Relaxed structures from a DFT study of the aqueous cleavage of the Si-N bond of Si(NHSiH3)2(OH)-NHSiH3 (a cluster model of silicon nitride) by F⁻; 3 further explicit waters

They can include metastable forms and fragments. Learned potentials proposed many of the starting structures.

The reactants' complex (1 F, 19 H, 3 N, 4 O and 4 Si atoms, charge -1, singlet), relaxed in B3LYP-D4 in a continuum of water:
31
pbc="F F F"
O 1.902 0.131 -0.166
Si 0.514 0.361 0.67
N 0.218 -0.973 1.737
Si -1.329 -1.284 2.472
N -0.918 0.489 -0.265
Si -1.72 1.949 -0.712
N 0.774 1.869 1.454
Si 2.034 3.013 1.159
F 1.963 -1.722 -1.899
O 0.43 -3.162 -0.324
O 0.107 -0.893 -3.508
O -1.753 -2.135 -1.796
H 1.948 -0.598 -0.86
H 1.02 -1.272 2.296
H -1.981 -0.044 2.971
H -1.111 -2.202 3.617
H -2.258 -1.925 1.51
H -1.275 -0.365 -0.707
H -2.822 1.594 -1.642
H -2.303 2.657 0.459
H -0.821 2.917 -1.396
H 0.123 2.115 2.2
H 3.373 2.536 1.6
H 2.142 3.347 -0.284
H 1.712 4.248 1.917
H 1.057 -2.702 -0.944
H 0.372 -2.546 0.435
H 0.856 -1.186 -2.914
H 0.029 0.061 -3.357
H -1.207 -1.692 -2.483
H -1.079 -2.586 -1.239

The products' complex (1 F, 19 H, 3 N, 4 O and 4 Si atoms, charge -1, singlet), relaxed in B3LYP-D4 in a continuum of water:
31
pbc="F F F"
O 0.13 -1.798 -0.837
Si -0.243 -1.181 0.572
N -1.609 -0.135 0.67
Si -3.065 -0.291 1.588
N 1.081 -0.353 1.306
Si 0.993 0.813 2.586
N 1.484 1.883 -1.143
Si 0.523 3.295 -0.843
F -0.719 -2.387 1.587
O 0.086 0.023 -2.862
O -1.38 -3.683 -1.929
O 2.705 -2.083 -1.449
H 2.419 2.031 -1.525
H -1.574 0.689 0.068
H -2.786 -0.469 3.037
H -3.857 0.949 1.398
H -3.898 -1.449 1.164
H 2.013 -0.72 1.107
H 2.356 0.979 3.152
H 0.066 0.389 3.667
H 0.524 2.137 2.103
H 1.54 1.19 -0.39
H -0.827 2.843 -0.43
H 1.045 4.212 0.208
H 0.436 4.061 -2.111
H 0.572 0.74 -2.391
H 0.053 -0.689 -2.174
H -2.014 -3.214 -2.49
H -0.824 -2.959 -1.516
H 1.739 -1.998 -1.201
H 3.03 -2.826 -0.922

An intermediate (1 F, 19 H, 3 N, 4 O and 4 Si atoms, charge -1, singlet), relaxed in B3LYP-D4 in a continuum of water:
31
pbc="F F F"
O 0.375 -2.642 0.031
Si 0.553 -0.995 -0.279
N 1.973 -0.18 0.331
Si 3.53 -0.185 -0.426
N -0.67 -0.143 -1.158
Si -0.645 0.222 -2.839
N -0.403 -0.702 1.427
Si -1.869 -1.69 1.726
F 1.399 -1.323 -1.77
O 0.974 2.729 0.184
O -3.124 1.313 0.223
O -1.063 1.941 1.634
H 0.727 -3.207 -0.671
H 1.99 0.085 1.314
H 3.55 0.574 -1.702
H 4.464 0.489 0.516
H 4.075 -1.541 -0.697
H -1.45 0.285 -0.655
H -0.719 -0.975 -3.719
H 0.543 1.007 -3.27
H -1.849 1.051 -3.121
H 0.26 -0.905 2.184
H -1.461 -2.954 2.372
H -2.746 -0.929 2.647
H -2.576 -1.938 0.456
H 0.187 2.496 0.774
H 1.393 1.86 0.044
H -3.235 2.007 -0.443
H -2.352 1.629 0.813
H -0.636 0.338 1.543
H -1.193 2.279 2.532
